Relaxed structures: Ge/Zn0.875Mg0.125S0.375Se0.625 on Ge(110)

Each layer is strained to the substrate's lattice, and an alloy is one quasirandom cell.

Bulk Zn0.875Mg0.125S0.375Se0.625, strained in its (110) plane (2 Mg, 6 S, 10 Se and 14 Zn atoms), relaxed in r2SCAN+rVV10:
32
Lattice="7.9903 0 0 0 11.3 0 0 0 7.8167" pbc="T T T"
Zn 0.014 0.121 0.985
Zn 3.985 0.061 1.044
S 1.974 4.238 0.998
Se 6.01 4.261 0.998
Zn 0.07 5.618 1.047
Zn 3.92 5.552 0.983
Se 1.979 9.933 0.999
Se 6.014 9.933 0.998
S 0.017 1.517 2.877
S 3.968 1.522 2.88
Zn 5.988 2.758 2.904
Zn 1.986 2.854 2.906
S 0.022 7.013 2.924
Se 3.978 7.024 2.922
Zn 1.926 8.388 2.907
Zn 6.07 8.363 2.904
Mg 3.994 0.03 4.811
Zn 0.067 5.613 4.817
Mg 0.003 0.115 4.887
S 1.973 4.208 4.864
Se 6.011 4.223 4.865
Zn 3.921 5.548 4.875
Se 1.971 9.826 4.866
Se 6.021 9.812 4.867
Se 0.022 7.01 6.849
Se 3.978 7.012 6.846
S 0.028 1.516 6.9
Se 3.975 1.515 6.885
Zn 6.067 2.82 6.865
Zn 1.932 2.919 6.862
Zn 5.999 8.422 6.869
Zn 1.998 8.453 6.865

A superlattice of the two layers (64 Ge, 4 Mg, 12 S, 20 Se and 28 Zn atoms), relaxed in r2SCAN:
128
Lattice="7.9903 0 0 0 11.3 0 0 0 31.6141" pbc="T T T"
Ge 1.993 4.292 0.948
Ge 2.001 9.952 0.94
Ge 6.005 9.951 0.925
Ge 6.01 4.291 0.979
Ge 4.001 0.043 1.111
Ge 0.01 0.073 1.071
Ge 0.008 5.689 1.135
Ge 4 5.67 1.12
Ge 0.007 1.59 3.003
Ge 4.006 1.586 3.014
Ge 2.007 2.995 3.014
Ge 6.001 3 3.038
Ge 0.007 7.263 3.009
Ge 4.004 7.256 2.992
Ge 2.004 8.672 3.018
Ge 6.003 8.676 3.011
Ge 0.009 0.156 4.993
Ge 4.003 0.162 5.006
Ge 2.009 4.402 5.013
Ge 6 4.404 5.027
Ge 0.009 5.814 4.992
Ge 4.004 5.821 4.985
Ge 2.008 10.05 5.028
Ge 5.999 10.05 5.027
Ge 0.009 1.583 6.984
Ge 4.003 1.583 6.996
Ge 2.006 2.996 7.016
Ge 6.001 2.993 7.017
Ge 0.01 7.224 6.993
Ge 4.002 7.226 6.988
Ge 2.005 8.637 7.017
Ge 6.001 8.635 7.019
Ge 0.008 0.169 8.982
Ge 4.001 0.167 8.988
Ge 2.003 4.401 9.021
Ge 6 4.403 9.009
Ge 0.007 5.814 8.991
Ge 4.002 5.812 8.981
Ge 2.003 10.056 9.006
Ge 6.001 10.057 9.01
Ge 0.002 1.573 10.982
Ge 4.002 1.575 10.983
Ge 2.001 2.983 11.023
Ge 5.997 2.988 11.001
Ge 0.003 7.228 10.982
Ge 4.001 7.23 10.967
Ge 2.001 8.637 10.999
Ge 5.997 8.644 11.01
Ge 0.004 0.18 12.986
Ge 3.993 0.185 12.987
Ge 2 4.428 13.013
Ge 5.992 4.424 12.984
Ge 0 5.835 12.984
Ge 3.997 5.841 12.966
Ge 2 10.074 12.984
Ge 5.992 10.066 13.013
Ge 1.992 2.886 14.932
Ge 5.992 2.858 14.864
Ge 1.995 8.525 14.875
Ge 5.991 8.505 14.911
Ge 3.979 7.11 15.045
Ge 3.991 1.471 15.058
Ge 7.989 1.471 15.054
Ge 0.011 7.114 15.061
Zn 3.907 5.544 16.858
Zn 0.078 5.598 16.92
Zn 3.981 0.013 16.959
Zn 7.985 0.03 16.968
S 1.982 4.125 16.975
Se 5.996 4.16 16.96
Se 1.98 9.802 17.01
Se 5.994 9.796 17.039
S 0.008 1.374 18.912
S 3.956 1.379 18.885
Zn 5.977 2.598 18.866
Zn 1.976 2.702 18.89
S 0.016 6.829 18.935
Se 3.971 6.84 18.936
Zn 1.92 8.189 18.891
Zn 6.061 8.155 18.903
S 1.967 4.052 20.844
Se 6.004 4.064 20.828
Zn 0.061 5.448 20.822
Se 1.964 9.678 20.814
Se 6.014 9.666 20.823
Mg 3.987 11.177 20.791
Zn 3.916 5.382 20.884
Mg 7.987 11.258 20.891
Zn 6.06 2.656 22.823
Zn 1.926 2.753 22.825
Se 0.013 6.864 22.83
Se 3.972 6.865 22.832
Zn 1.992 8.304 22.816
Zn 5.991 8.275 22.823
S 0.021 1.355 22.888
Se 3.969 1.35 22.86
S 1.971 4.084 24.762
Se 6.003 4.1 24.771
Zn 3.917 5.401 24.781
Zn 0.063 5.459 24.831
Se 1.972 9.773 24.771
Se 6.005 9.773 24.768
Zn 3.979 11.199 24.83
Zn 0.004 11.258 24.781
S 0.011 1.356 26.668
S 3.96 1.359 26.667
Zn 5.98 2.593 26.673
Zn 1.979 2.693 26.656
S 0.019 6.848 26.713
Se 3.974 6.862 26.728
Zn 1.92 8.228 26.676
Zn 6.068 8.195 26.663
S 1.971 4.04 28.593
Se 6.01 4.045 28.636
Zn 0.062 5.428 28.595
Se 1.967 9.671 28.619
Se 6.02 9.665 28.595
Mg 3.992 11.158 28.579
Zn 3.922 5.36 28.668
Mg -0.001 11.248 28.664
Se 3.99 1.393 30.647
Se 0.014 6.925 30.593
Se 3.993 6.924 30.603
S 0.014 1.373 30.686
Zn 1.923 2.845 30.653
Zn 6.075 2.785 30.747
Zn 2.003 8.418 30.717
Zn 6.002 8.412 30.697
